Relaxed point defects in CaIn2S4 (Cccm)

Each is one defect in a periodic cell, named by the atoms that it adds and removes. Nearby atoms may have rearranged, and its site needn't be the most stable one. Unless it was free, the lattice is the bulk crystal's, which may come from another functional.

Cd in place of one In atom (Ca8CdIn15S32, charge -1), relaxed in r2SCAN:
56
Lattice="6.544 10.2085 0 6.544 -10.2085 0 6.544 0 -10.2585" pbc="T T T"
S 11.446 -2.565 -8.396
S 14.723 2.533 -8.396
S 11.445 7.65 -8.382
S 8.238 2.533 -8.343
Ca 6.546 0.079 -7.755
Ca 9.83 -5.126 -7.732
Ca 13.084 0.007 -7.701
Ca 9.791 5.061 -7.722
S 11.436 -7.655 -6.989
S 14.71 -2.551 -6.986
S 8.191 -2.546 -7.001
S 11.49 2.554 -6.987
In 6.565 -2.857 -5.155
In 9.843 2.226 -5.16
In 6.533 2.873 -5.153
In 9.844 -7.983 -5.099
S 8.443 -5.83 -5.132
S 11.208 -4.379 -5.123
In 13.11 -2.857 -5.105
In 9.794 -2.242 -5.128
S 5.152 -0.721 -5.136
S 11.696 -0.72 -5.121
S 7.929 0.72 -5.132
S 14.473 0.72 -5.126
In 13.077 2.873 -5.107
S 8.442 4.379 -5.127
S 11.207 5.83 -5.135
In 9.792 7.967 -5.131
S 8.167 -2.551 -3.274
S 4.946 2.554 -3.271
S 11.436 2.554 -3.271
S 8.191 7.662 -3.257
Ca 6.54 0.008 -2.557
Ca 9.79 -5.149 -2.537
Ca 13.089 0.08 -2.503
Ca 9.829 5.085 -2.528
S 8.238 -7.676 -1.917
S 4.902 -2.564 -1.863
S 11.445 -2.557 -1.878
S 8.179 2.534 -1.863
Cd 6.578 -7.302 -0.001
S 4.604 -5.803 0
S 8.47 -4.347 0
In 6.518 -2.907 -0.001
In 3.283 -2.252 0
In 9.863 -2.156 0
S 1.388 -0.727 0
S 7.891 -0.734 0.001
S 11.624 0.638 -0.001
S 5.137 0.716 0
In 3.206 2.221 0
In 9.829 2.254 -0.001
In 6.565 2.847 0
S 4.669 4.368 0
S 8.387 5.833 0
In 6.494 7.344 -0.001

Cd in place of one In atom (Ca8CdIn15S32, charge +1), loosely relaxed in r2SCAN:
56
Lattice="6.544 10.2085 0 6.544 -10.2085 0 6.544 0 -10.2585" pbc="T T T"
In 9.959 -2.17 -10.25
S 15.2 5.774 -10.255
S 7.983 -0.739 -10.218
S 11.491 0.765 -10.2
In 15.885 1.442 -10.22
In 13.218 7.249 -10.202
In 13.118 -3.253 -10.143
S 12.785 -6.001 -9.233
S 7.834 3.101 -8.472
S 11.513 -2.611 -8.371
S 14.626 2.511 -8.391
S 11.52 7.699 -8.432
Ca 6.376 -0.009 -7.724
Ca 12.973 0.006 -7.689
Ca 9.867 5.261 -7.739
Ca 9.753 -5.181 -7.577
S 8.16 -2.595 -7.007
S 14.719 -2.471 -7.049
S 11.341 2.603 -6.988
S 11.224 -7.782 -6.949
S 11.219 -4.388 -5.158
In 13.108 -2.847 -5.189
In 9.78 -2.241 -5.168
S 7.881 0.777 -5.237
In 9.71 2.347 -5.161
In 6.397 2.889 -5.223
In 12.995 2.924 -5.152
S 8.286 4.45 -5.181
S 11.165 5.872 -5.178
In 9.805 8.023 -5.215
S 8.389 -5.821 -5.112
In 6.576 -2.877 -5.109
S 5.174 -0.714 -5.107
S 11.665 -0.716 -5.122
S 14.33 0.748 -5.125
In 9.743 -8.024 -4.979
S 8.21 -2.519 -3.277
S 11.336 2.812 -3.273
S 8.222 7.688 -3.326
S 4.931 2.559 -3.25
Ca 9.597 5.212 -2.73
Ca 9.915 -5.102 -2.626
Ca 13.242 -0.192 -2.576
Ca 6.52 -0.011 -2.579
S 8.285 -7.774 -2.047
S 11.69 -2.627 -1.906
S 8.136 2.503 -1.852
S 5.025 -2.771 -1.792
Cd 6.066 -7.422 -0.989
In 10.025 -2.099 -0.151
S 8.742 -4.238 -0.117
S 11.592 0.625 -0.072
S 7.972 -0.732 -0.04
In 3.064 2.411 -0.012
In 6.476 2.83 -0.018
S 4.678 4.419 -0.006

Cd in place of one In atom (Ca8CdIn15S32, charge +3), loosely relaxed in r2SCAN:
56
Lattice="6.544 10.2085 0 6.544 -10.2085 0 6.544 0 -10.2585" pbc="T T T"
S 11.812 0.717 -10.256
In 9.863 -2.118 -10.178
S 14.586 -0.77 -10.235
S 7.867 -0.738 -10.172
S 18.042 0.495 -10.191
In 15.871 1.515 -10.179
In 13.07 2.99 -10.152
S 11.028 4.32 -10.221
S 15.251 5.771 -10.218
In 13.238 7.177 -10.228
S 12.199 -5.623 -9.597
S 14.2 -5.688 -9.168
S 11.56 7.475 -8.383
S 11.498 -2.402 -8.337
S 14.681 2.58 -8.322
Ca 9.798 -5.141 -7.568
Ca 6.373 -0.256 -7.605
Ca 13.028 0.018 -7.598
Ca 10.067 5.193 -7.473
S 11.403 -7.791 -6.991
S 14.828 -2.547 -7.026
S 11.416 2.551 -6.956
S 8.152 -2.63 -6.928
S 11.243 -4.415 -5.188
In 13.144 -2.905 -5.245
S 7.905 0.704 -5.185
In 6.46 2.819 -5.167
S 8.363 4.333 -5.207
In 9.789 -8.056 -5.132
S 8.421 -5.877 -5.124
In 9.81 -2.257 -5.127
S 5.187 -0.772 -5.06
S 11.708 -0.76 -5.081
S 14.414 0.676 -5.138
In 9.79 2.209 -5.133
In 13.043 2.842 -5.078
In 9.809 7.974 -5.091
In 6.609 -2.928 -4.993
S 11.217 5.814 -5.001
S 8.151 7.573 -3.287
S 8.269 -2.557 -3.186
S 4.848 2.517 -3.241
S 11.366 2.638 -3.226
Ca 9.909 -5.102 -2.746
Ca 9.593 5.122 -2.688
Ca 13.204 -0.262 -2.613
Ca 6.567 -0.002 -2.585
S 8.103 -7.844 -2.041
S 4.852 -2.457 -1.852
S 11.598 -2.757 -1.834
S 8.126 2.594 -1.788
Cd 5.954 -7.57 -0.85
In 3.478 2.134 -0.705
S 8.364 -4.317 -0.334
In 6.411 -2.83 -0.015
In 10.126 -2.02 -0.009

Cd in place of one In atom (Ca8CdIn15S32, atomic moments summing to 0.7 μB), relaxed in r2SCAN:
56
Lattice="6.544 10.2085 0 6.544 -10.2085 0 6.544 0 -10.2585" pbc="T T T"
S 14.989 -4.368 -10.255
S 14.473 -0.713 -10.256
In 13.069 7.349 -10.257
Cd 13.152 -7.214 -10.213
In 16.384 -2.216 -10.239
S 18.216 0.743 -10.222
S 11.46 -2.602 -8.408
S 14.672 2.526 -8.392
S 11.466 7.688 -8.392
S 8.242 2.501 -8.348
Ca 9.804 -5.131 -7.69
Ca 13.075 -0.001 -7.685
Ca 6.583 0.06 -7.697
Ca 9.793 5.064 -7.701
S 11.429 -7.649 -6.993
S 8.193 -2.546 -6.998
S 14.711 -2.547 -6.993
S 11.47 2.549 -6.994
In 9.838 2.22 -5.158
In 9.835 -7.977 -5.105
S 8.428 -5.826 -5.144
S 11.204 -4.375 -5.107
In 6.567 -2.865 -5.148
In 13.112 -2.862 -5.112
In 9.79 -2.232 -5.121
S 5.154 -0.722 -5.135
S 11.698 -0.721 -5.126
S 7.924 0.722 -5.118
S 14.467 0.729 -5.117
In 6.515 2.871 -5.141
In 13.06 2.881 -5.118
S 8.427 4.372 -5.149
S 11.202 5.831 -5.148
In 9.79 7.976 -5.138
S 8.168 -2.557 -3.267
S 4.923 2.553 -3.267
S 11.428 2.558 -3.27
S 8.192 7.659 -3.261
Ca 9.774 -5.14 -2.568
Ca 6.532 0.001 -2.573
Ca 9.795 5.089 -2.591
Ca 13.115 0.088 -2.543
S 8.208 -7.627 -1.907
S 4.917 -2.575 -1.864
S 8.125 2.534 -1.872
S 11.458 -2.471 -1.848
S 4.529 -5.89 -0.052
In 6.538 -2.867 -0.01
In 3.308 -2.216 -0.005
S 1.393 -0.715 -0.003
S 5.113 0.702 -0.002
In 3.204 2.225 -0.024
In 9.715 2.171 -0.006
In 6.521 2.845 -0.001
S 4.654 4.389 -0.01
S 8.442 5.842 -0.005

Cd in place of one In atom (Ca8CdIn15S32, charge +2, atomic moments summing to 0.7 μB), loosely relaxed in r2SCAN:
56
Lattice="6.544 10.2085 0 6.544 -10.2085 0 6.544 0 -10.2585" pbc="T T T"
S 11.664 0.723 -10.252
S 7.91 -0.747 -10.24
In 15.903 1.53 -10.24
S 13.33 -6.246 -8.905
S 11.49 -2.643 -8.435
S 14.637 2.555 -8.393
S 8.248 2.687 -8.355
S 11.497 7.61 -8.439
Ca 6.403 -0.085 -7.71
Ca 12.988 0.031 -7.651
Ca 9.881 5.207 -7.683
Ca 9.596 -5.049 -7.556
S 11.33 -7.675 -7.053
S 14.701 -2.48 -7.067
S 8.131 -2.53 -6.991
S 11.392 2.595 -6.929
S 11.153 -4.348 -5.179
In 13.071 -2.858 -5.232
S 5.126 -0.674 -5.153
S 14.386 0.749 -5.152
S 7.89 0.783 -5.184
In 6.432 2.901 -5.226
S 8.319 4.445 -5.213
S 11.141 5.901 -5.156
In 9.754 8.053 -5.207
In 9.771 -7.976 -5.113
S 8.372 -5.804 -5.104
In 6.534 -2.841 -5.096
In 9.75 -2.187 -5.124
S 11.66 -0.694 -5.12
In 9.752 2.332 -5.103
In 13.012 2.902 -5.078
S 8.157 -2.498 -3.257
S 4.9 2.588 -3.315
S 8.148 7.671 -3.338
S 11.371 2.804 -3.187
Ca 9.579 5.221 -2.751
Ca 9.857 -5.114 -2.642
Ca 13.19 -0.187 -2.614
Ca 6.485 0.061 -2.636
S 8.281 -7.794 -2.064
S 11.571 -2.665 -1.9
S 4.902 -2.607 -1.879
S 8.127 2.561 -1.862
Cd 6.173 -7.461 -0.832
In 3.191 2.214 -0.154
S 8.465 -4.33 -0.108
In 6.534 -2.875 -0.053
In 9.953 -2.229 -0.089
In 3.329 -2.184 0
S 8.012 -0.721 -0.04
S 11.579 0.647 -0.033
In 6.492 2.918 -0.009
S 4.572 4.378 -0.01
S 8.603 5.768 -0.012
In 6.619 7.234 -0.002
